Relaxed surfaces of ZrIrZn (Cmcm)

Miller indices refer to the conventional cell with roughly a = 4.2 Å, b = 9.3 Å, c = 5.2 Å. A slab's termination, or an adsorbate's site, needn't be the most stable one. Unless it was free, the lattice is the bulk crystal's, which may come from another functional.

A (130) slab (10 Ir, 10 Zn and 10 Zr atoms), relaxed in PBEsol:
30
Lattice="5.1847 0 0 0 7.7947 0 0 0 25.9031" pbc="T T F"
Ir 1.296 4.491 7.727
Zr 1.296 1.788 7.768
Zn 2.615 6.793 7.859
Zn 5.162 6.793 7.859
Zr 3.889 3.905 8.391
Ir 3.889 1.188 8.556
Ir 1.296 0.162 9.964
Zr 1.296 5.204 10.133
Zn 0.001 2.37 10.482
Zn 2.591 2.37 10.482
Zr 3.889 7.3 10.816
Ir 3.889 4.578 10.983
Ir 1.296 3.498 12.487
Zr 1.296 0.786 12.591
Zn 0 5.744 12.952
Zn 2.592 5.744 12.952
Zr 3.889 2.906 13.313
Ir 3.889 0.194 13.416
Ir 1.296 6.909 14.92
Zr 1.296 4.187 15.087
Zn 2.593 1.322 15.421
Zn 5.184 1.322 15.421
Zr 3.889 6.283 15.77
Ir 3.889 3.53 15.939
Ir 1.296 2.504 17.347
Zr 1.296 7.582 17.512
Zn 0.022 4.694 18.044
Zn 2.57 4.694 18.044
Zr 3.889 1.904 18.135
Ir 3.889 6.996 18.176

A (011) slab (10 Ir, 10 Zn and 10 Zr atoms), relaxed in PBEsol:
30
Lattice="4.1938 0 0 0 10.565 0 0 0 25.3944" pbc="T T F"
Ir 0 4.159 7.817
Zn 2.097 2.665 8.043
Zr 2.097 10.333 8.078
Zn 0 7.969 8.156
Zr 2.097 5.643 8.466
Ir 0 1.222 8.825
Ir 2.097 8.201 9.675
Zr 0 3.796 10.296
Zn 2.097 1.431 10.425
Zn 0 6.771 10.473
Zr 0 9.707 10.578
Ir 2.097 5.315 11.131
Ir 0 1.624 12.054
Zr 2.097 7.83 12.525
Zn 2.097 0.194 12.697
Zn 0 5.476 12.697
Zr 2.097 3.123 12.87
Ir 0 9.329 13.34
Ir 2.097 5.638 14.263
Zr 0 1.246 14.817
Zn 0 4.182 14.921
Zn 2.097 9.521 14.969
Zr 0 7.156 15.098
Ir 2.097 2.751 15.719
Ir 0 9.731 16.569
Zr 2.097 5.31 16.929
Zn 0 2.984 17.239
Zr 2.097 0.62 17.317
Zn 2.097 8.288 17.351
Ir 0 6.794 17.577

A (021) slab (20 Ir, 20 Zn and 20 Zr atoms), relaxed in PBEsol:
60
Lattice="7.2431 0 0 -2.4282 8.0284 0 0 0 32.2102" pbc="T T F"
Zn 0.147 0.046 7.601
Zr 1.497 2.649 8.245
Zr 0.267 6.644 8.248
Zn 4.199 3.464 9.039
Ir 6.304 1.877 9.122
Ir 5.083 5.949 9.129
Zn 2.895 7.443 9.073
Ir 3.195 0.973 9.374
Ir 1.972 4.97 9.405
Zr -0.503 4.223 10.338
Zr 0.733 0.227 10.371
Zn 2.343 2.89 10.945
Zn 1.109 6.915 10.95
Zr 5.086 1.536 11.527
Zr 3.875 5.555 11.532
Ir 2.588 0.782 12.497
Ir 1.367 4.793 12.478
Zn 0.461 2.334 12.687
Zn -0.752 6.339 12.687
Ir 5.57 3.874 12.821
Ir 4.36 7.891 12.832
Zr 3.065 3.125 13.771
Zr 1.856 7.127 13.775
Zn 5.845 1.769 14.38
Zn 4.634 5.781 14.381
Zr 1.389 0.422 14.997
Zr 0.176 4.433 14.995
Ir 4.9 3.671 15.933
Ir 3.687 7.688 15.935
Zn 3.993 1.207 16.103
Zn 2.781 5.223 16.108
Ir 1.874 2.759 16.277
Ir 0.659 6.771 16.275
Zr 6.598 1.997 17.215
Zr 5.384 6.008 17.213
Zn 2.14 0.649 17.829
Zn 0.929 4.661 17.831
Zr 3.708 3.306 18.439
Zr 2.49 7.332 18.435
Ir 1.204 2.556 19.389
Ir -0.014 6.567 19.378
Zn 0.282 0.091 19.523
Zn -0.93 4.096 19.524
Ir 5.407 1.637 19.732
Ir 4.186 5.648 19.713
Zr 2.899 0.875 20.678
Zr 1.688 4.895 20.683
Zn 4.431 3.54 21.265
Zn 3.236 7.543 21.261
Zr -1.203 6.203 21.84
Zr 0.033 2.207 21.872
Ir 4.802 1.46 22.805
Ir 3.579 5.457 22.836
Ir 1.691 0.481 23.081
Ir 0.469 4.553 23.089
Zn 1.451 7.015 23.137
Zn 2.575 2.966 23.171
Zr 5.277 3.781 23.965
Zr 4.079 7.815 23.962
Zn -0.616 6.384 24.609

A (112) slab (10 Ir, 10 Zn and 10 Zr atoms), relaxed in PBEsol:
30
Lattice="5.0578 0 0 -1.5805 9.2271 0 0 0 24.494" pbc="T T F"
Zr 0.735 8.883 7.72
Zn 0.023 1.522 7.755
Zn 1.793 6.1 7.869
Ir 0.131 4.08 7.965
Ir 3.341 8.223 8.278
Zr 2.646 3.134 8.45
Zr -0.861 5.939 9.585
Ir 3.263 0.918 9.816
Zn -0.017 2.861 10.121
Zn 1.709 7.489 10.129
Ir 1.777 4.877 10.311
Zr -0.703 9.171 10.593
Zr 2.393 2.733 11.822
Ir 0.033 6.972 12.027
Zn 0 4.37 12.247
Zn 1.739 8.983 12.247
Ir -0.033 1.768 12.467
Zr 2.665 6.006 12.672
Zr -0.878 8.796 13.901
Ir 3.281 3.863 14.183
Zn 3.349 1.25 14.365
Zn 0.017 5.879 14.373
Ir 1.794 7.822 14.678
Zr 0.861 2.8 14.909
Zr 2.412 5.605 16.044
Ir 1.716 0.516 16.216
Ir -0.131 4.66 16.529
Zn 3.265 2.64 16.625
Zn -0.023 7.218 16.739
Zr 2.742 9.084 16.774

A (021) slab (10 Ir, 10 Zn and 10 Zr atoms), relaxed in PBEsol with the first 15 atoms held:
30
Lattice="4.1938 0 0 2.0969 6.933 0 0 0 31.5998" pbc="T T F"
Ir 4.194 2.695 12.488
Zn 2.097 1.117 12.663
Ir 2.097 6.472 12.838
Zr 2.097 3.836 13.774
Zn 4.194 6.111 14.384
Zr 4.194 1.453 14.994
Ir 2.097 5.75 15.93
Zn 4.194 4.173 16.105
Ir 2.097 2.595 16.28
Zr 4.194 6.892 17.216
Zn 4.194 2.234 17.826
Zr 2.097 4.509 18.437
Ir 2.097 1.873 19.372
Zn 4.194 0.295 19.547
Ir 4.194 5.651 19.723
Zn 4.194 0.217 7.587
Zr 2.097 2.247 8.217
Zn 2.097 4.988 9.126
Ir 4.194 6.619 9.063
Ir 4.194 3.366 9.411
Zr 4.194 0.777 10.355
Zn 2.097 3.078 10.952
Zr 4.194 5.316 11.538
Zr 4.193 3.025 20.676
Zn 2.097 5.271 21.27
Zr 2.097 0.674 21.855
Ir 4.194 5.026 22.839
Ir 4.193 1.798 23.019
Zn 2.096 3.377 23.203
Zr 2.097 6.21 23.929

A (132) slab (12 Ir, 12 Zn and 12 Zr atoms), relaxed in PBEsol:
36
Lattice="7.2431 0 0 1.1037 7.7161 0 0 0 25.239" pbc="T T F"
Zr 6.971 4.01 7.664
Ir 6.501 1.41 7.873
Zn 1.224 6.678 8.025
Zn 4.301 2.813 8.111
Ir 2.168 4.251 8.722
Zr 1.697 1.642 8.841
Zr 5.832 7.585 9.278
Ir 5.325 4.936 9.429
Zn 3.19 6.412 9.765
Zn 6.162 2.554 10.028
Ir 7.171 0.142 10.499
Zr 7.795 5.208 10.589
Ir 2.936 0.825 11.088
Zr 3.428 3.498 11.061
Zn 4.957 6.158 11.737
Zn 0.828 2.27 11.755
Ir 5.93 3.729 12.286
Zr 5.436 1.05 12.381
Zr 2.235 7.074 12.857
Ir 1.741 4.394 12.953
Zn 2.714 1.966 13.502
Zn 6.843 5.854 13.484
Zr 4.243 4.626 14.178
Ir 4.735 7.299 14.151
Zr 7.119 2.916 14.65
Ir 6.639 0.266 14.74
Zn 1.509 5.569 15.211
Zn 4.481 1.712 15.474
Ir 2.346 3.188 15.81
Zr 1.839 0.539 15.96
Zr 5.974 6.482 16.398
Ir 5.503 3.873 16.517
Zn 3.37 5.311 17.128
Zn 6.447 1.446 17.214
Ir 1.17 6.714 17.366
Zr 0.7 4.114 17.575

A (043) slab (32 Ir, 32 Zn and 32 Zr atoms), relaxed in PBEsol:
96
Lattice="8.3875 0 0 2.0969 17.2681 0 0 0 26.0556" pbc="T T F"
Zn 8.389 0.172 7.574
Zr 2.1 2.273 7.816
Zr 6.287 2.272 7.817
Ir 8.387 6.615 8.032
Ir 4.194 6.699 8.034
Zn 2.12 5.152 8.073
Zn 6.268 5.152 8.074
Ir 4.194 3.614 8.716
Ir 8.387 3.628 8.676
Zr 2.075 8.057 8.849
Zr 6.312 8.057 8.848
Zn 4.196 10.405 8.821
Zn 8.386 10.441 8.829
Zr 2.098 12.782 9.074
Zr 6.289 12.799 9.07
Ir 8.417 17.247 9.181
Ir 4.165 17.251 9.181
Zn 2.099 15.626 9.432
Zn 6.289 15.714 9.374
Ir 4.201 14.143 10.018
Ir 8.379 14.143 10.01
Zr 4.195 1.292 10.161
Zr 8.387 1.323 10.187
Zn 2.088 3.656 10.308
Zn 6.299 3.656 10.308
Zr 4.194 6.006 10.441
Ir 2.098 10.448 10.362
Ir 6.29 10.451 10.361
Zr 8.387 5.99 10.453
Zn 4.193 8.92 10.957
Zn 8.388 8.927 10.968
Zr 4.195 11.824 11.441
Zr 8.386 11.834 11.449
Ir 2.094 7.399 11.458
Ir 6.294 7.401 11.457
Zn 2.093 14.156 11.605
Zn 6.294 14.178 11.598
Zr 4.188 16.483 11.787
Zr 8.393 16.482 11.789
Ir 4.194 3.614 11.912
Ir 8.387 3.617 11.931
Zn 2.102 2.114 12.406
Zn 6.285 2.112 12.408
Ir 4.195 0.585 12.832
Ir 8.386 0.591 12.846
Zr 2.103 5 12.918
Zr 6.285 5 12.919
Zn 4.194 7.361 13.025
Zn 8.387 7.361 13.031
Zr 2.091 9.722 13.138
Zr 6.296 9.722 13.137
Ir 4.195 14.13 13.21
Ir 8.387 14.137 13.223
Zn 2.092 12.607 13.649
Zn 6.296 12.609 13.648
Ir 4.195 11.105 14.124
Ir 8.387 11.108 14.144
Zr 2.103 15.506 14.269
Zr 6.285 15.508 14.267
Zn 6.287 0.544 14.458
Zn 2.101 0.565 14.45
Zr 4.195 2.888 14.607
Zr 8.386 2.898 14.615
Ir 2.1 7.323 14.598
Ir 6.288 7.321 14.599
Zn 4.193 5.795 15.088
Zn 8.388 5.802 15.098
Zr 4.194 8.731 15.603
Zr 8.387 8.716 15.614
Ir 2.096 4.274 15.694
Ir 6.291 4.271 15.695
Zn 2.105 11.066 15.748
Zn 6.283 11.066 15.748
Zr 4.194 13.399 15.869
Zr 8.387 13.43 15.895
Ir 4.202 0.579 16.046
Ir 8.38 0.579 16.038
Zn 4.192 16.364 16.624
Zn 8.389 16.275 16.682
Ir 2.126 14.738 16.874
Ir 6.261 14.743 16.875
Zr 2.095 1.939 16.981
Zr 6.292 1.923 16.985
Zn 4.196 4.281 17.226
Zn 8.386 4.317 17.235
Zr 2.119 6.665 17.206
Zr 6.269 6.664 17.208
Ir 8.387 11.108 17.34
Ir 4.194 11.094 17.379
Ir 8.388 8.023 18.022
Ir 4.194 8.106 18.023
Zn 2.074 9.57 17.983
Zn 6.314 9.57 17.982
Zr 2.094 12.449 18.239
Zr 6.294 12.45 18.239
Zn 4.193 14.55 18.481

A (110) slab (16 Ir, 16 Zn and 16 Zr atoms), relaxed in PBEsol:
48
Lattice="5.1847 0 0 0 10.1156 0 0 0 30.2655" pbc="T T F"
Zn 2.616 0.027 7.573
Zn 5.161 0.027 7.573
Zr 1.296 2.641 8.708
Zr 1.296 7.709 8.704
Ir 3.889 1.682 9.097
Ir 3.889 6.831 9.118
Ir 1.296 5.087 9.765
Ir 1.296 0.021 9.852
Zr 3.889 4.181 10.162
Zr 3.889 9.17 10.253
Zn 0.003 1.781 11.319
Zn 2.589 1.781 11.319
Zn 0.006 6.805 11.328
Zn 2.587 6.805 11.328
Zr 1.296 4.381 12.36
Zr 1.296 9.448 12.432
Ir 3.889 3.464 12.833
Ir 3.889 8.498 12.874
Ir 1.296 1.78 13.604
Ir 1.296 6.812 13.609
Zr 3.889 0.828 14.046
Zr 3.889 5.876 14.04
Zn 0 3.486 15.114
Zn 2.593 3.486 15.114
Zn 0 8.526 15.151
Zn 2.592 8.526 15.151
Zr 1.296 1.068 16.22
Zr 1.296 6.137 16.225
Ir 3.889 0.117 16.661
Ir 3.889 5.201 16.656
Ir 1.296 3.514 17.392
Ir 1.296 8.548 17.432
Zr 3.889 2.564 17.833
Zr 3.889 7.631 17.905
Zn 2.596 0.116 18.946
Zn 5.181 0.116 18.946
Zn 2.598 5.207 18.937
Zn 5.179 5.207 18.937
Zr 1.296 2.842 20.012
Zr 1.296 7.831 20.103
Ir 3.889 1.876 20.414
Ir 3.889 6.925 20.501
Ir 1.296 5.181 21.147
Ir 1.296 0.215 21.168
Zr 3.889 4.303 21.562
Zr 3.889 9.372 21.557
Zn 0.024 1.87 22.693
Zn 2.569 1.87 22.693

A (043) slab (16 Ir, 16 Zn and 16 Zr atoms), relaxed in PBEsol with the first 18 atoms held:
48
Lattice="4.1938 0 0 2.0969 17.2681 0 0 0 25.9109" pbc="T T F"
Zn 4.194 8.918 10.955
Ir 2.097 7.407 11.441
Zr 4.194 11.804 11.501
Zn 2.097 14.155 11.646
Zr 4.194 16.506 11.79
Ir 4.194 3.635 11.851
Zn 2.097 2.124 12.337
Ir 4.194 0.613 12.823
Zr 2.097 5.01 12.883
Zn 4.194 7.361 13.028
Zr 2.097 9.712 13.172
Ir 4.194 14.109 13.232
Zn 2.097 12.598 13.719
Ir 4.194 11.087 14.205
Zr 2.097 15.484 14.265
Zn 2.097 0.567 14.41
Zr 4.194 2.918 14.554
Ir 2.097 7.315 14.614
Zn 4.194 0.18 7.551
Zr 2.097 2.315 7.748
Zn 2.097 5.188 8.041
Ir 4.194 6.691 8.005
Ir 4.194 3.65 8.661
Zr 2.097 8.085 8.837
Zn 4.194 10.454 8.852
Zr 2.097 12.785 9.117
Ir 4.194 17.26 9.104
Zn 2.097 15.659 9.49
Zr 4.194 1.327 10.142
Ir 4.194 14.128 10.074
Zn 2.097 3.68 10.257
Zr 4.194 6.018 10.418
Ir 2.097 10.448 10.4
Zn 4.194 5.802 15.084
Zr 4.194 8.711 15.636
Ir 2.097 4.274 15.656
Zn 2.097 11.048 15.796
Zr 4.194 13.43 15.904
Ir 4.194 0.58 16.001
Zn 4.194 16.323 16.659
Ir 2.097 14.772 16.82
Zr 2.097 1.931 16.938
Zn 4.194 4.279 17.196
Zr 2.097 6.664 17.22
Ir 4.194 11.136 17.393
Ir 4.194 8.061 18.045
Zn 2.097 9.589 18.022
Zr 2.097 12.506 18.224

A (023) slab (28 Ir, 28 Zn and 28 Zr atoms), relaxed in PBEsol:
84
Lattice="4.1938 0 0 0 29.4987 0 0 0 26.4904" pbc="T T F"
Zn 2.097 23.31 7.73
Ir 0 4.718 7.855
Ir 2.097 19.532 7.86
Zn 2.097 3.293 8.28
Zr 2.097 6.303 8.255
Zn 0 18.093 8.286
Zr 0 21.094 8.285
Zr 0 15.241 8.732
Zr 2.097 0.438 8.755
Zn 2.097 12.903 9.121
Ir 0 23.727 9.214
Zn 0 27.616 9.18
Ir 0 1.981 9.29
Ir 2.097 9.031 9.319
Ir 2.097 16.79 9.273
Zr 0 10.646 9.729
Zr 2.097 25.379 9.758
Zn 0 7.693 9.87
Zn 2.097 22.495 10.187
Zr 0 4.759 10.338
Zr 2.097 19.53 10.365
Ir 0 13.358 10.61
Ir 2.097 28.067 10.652
Zn 2.097 2.44 10.821
Zn 0 17.213 10.824
Ir 2.097 6.391 10.916
Ir 0 21.151 10.978
Zr 0 0.194 11.321
Zr 2.097 14.968 11.292
Zn 2.097 12.034 11.547
Zn 0 26.753 11.62
Zr 2.097 9.089 11.889
Zr 0 23.828 11.972
Ir 0 2.885 12.39
Zn 0 6.789 12.426
Ir 0 10.724 12.421
Ir 2.097 17.639 12.406
Zn 2.097 21.508 12.537
Ir 2.097 25.432 12.49
Zr 2.097 4.504 12.978
Zr 0 19.243 13.008
Zn 2.097 1.575 13.245
Zn 0 16.324 13.245
Zr 0 13.405 13.482
Zr 2.097 28.145 13.513
Ir 2.097 7.217 14
Zn 2.097 11.141 13.953
Ir 0 0.265 14.101
Ir 2.097 15.01 14.084
Ir 0 21.925 14.069
Zn 0 25.86 14.065
Zr 0 8.821 14.519
Zr 2.097 23.56 14.602
Zn 0 5.896 14.87
Zn 2.097 20.615 14.944
Zr 0 2.957 15.17
Zr 2.097 17.681 15.198
Ir 0 11.498 15.513
Ir 2.097 26.258 15.574
Zn 2.097 0.71 15.67
Zn 0 15.436 15.667
Ir 2.097 4.582 15.838
Ir 0 19.291 15.88
Zr 2.097 13.119 16.125
Zr 0 27.89 16.152
Zn 2.097 10.154 16.304
Zn 0 24.956 16.62
Zr 2.097 7.27 16.733
Zr 0 22.003 16.761
Ir 0 1.17 17.201
Ir 2.097 15.859 17.218
Ir 2.097 23.618 17.171
Zn 0 5.033 17.31
Ir 0 8.922 17.276
Zn 2.097 19.746 17.369
Zr 2.097 2.713 17.735
Zr 0 17.408 17.759
Zr 0 11.555 18.205
Zn 0 14.556 18.204
Zr 2.097 26.346 18.236
Zn 2.097 29.356 18.211
Ir 2.097 13.117 18.63
Ir 0 27.931 18.636
Zn 2.097 9.339 18.761

A (001) slab (12 Ir, 12 Zn and 12 Zr atoms), relaxed in PBEsol:
36
Lattice="4.1938 0 0 0 9.2054 0 0 0 30.5541" pbc="T T F"
Zn 0 0.029 7.618
Zr 0 2.674 8.824
Ir 2.097 0.943 8.885
Zr 2.097 7.317 8.869
Ir 0 5.661 8.995
Zn 2.097 4.522 9.898
Zn 0 0.07 10.175
Ir 0 3.658 11.336
Zr 2.097 1.975 11.412
Zr 0 6.575 11.398
Ir 2.097 8.3 11.388
Zn 2.097 4.614 12.63
Zn 0 9.176 12.735
Ir 2.097 0.921 14.002
Zr 0 2.633 13.974
Ir 0 5.517 13.966
Zr 2.097 7.242 13.989
Zn 2.097 4.59 15.244
Zn 0 0.013 15.311
Zr 2.097 1.97 16.58
Ir 0 3.682 16.552
Zr 0 6.566 16.565
Ir 2.097 8.291 16.589
Zn 2.097 4.632 17.819
Zn 0 9.194 17.924
Zr 0 2.628 19.142
Ir 2.097 0.945 19.218
Ir 0 5.508 19.166
Zr 2.097 7.233 19.156
Zn 2.097 4.533 20.379
Zn 0 0.08 20.656
Ir 2.097 8.147 21.559
Zr 2.097 1.929 21.73
Ir 0 3.66 21.67
Zr 0 6.491 21.685
Zn 2.097 4.574 22.936

A (010) slab (6 Ir, 6 Zn and 6 Zr atoms), relaxed in PBEsol with the first 6 atoms held:
18
Lattice="4.1938 0 0 0 5.1847 0 0 0 27.8919" pbc="T T F"
Zn 2.097 0 12.103
Zn 2.097 2.592 12.103
Ir 0 3.889 13.019
Zr 0 1.296 14.07
Zr 2.097 3.889 14.738
Ir 2.097 1.296 15.789
Zn 0 0.042 7.608
Zn 0 2.55 7.608
Ir 2.097 3.889 8.487
Zr 2.097 1.296 9.441
Zr 0 3.889 10.149
Ir 0 1.296 11.165
Zn 0 0.001 16.704
Zn 0 2.591 16.704
Ir 2.097 3.889 17.652
Zr 2.097 1.296 18.682
Zr 0 3.889 19.303
Ir 0 1.296 20.196
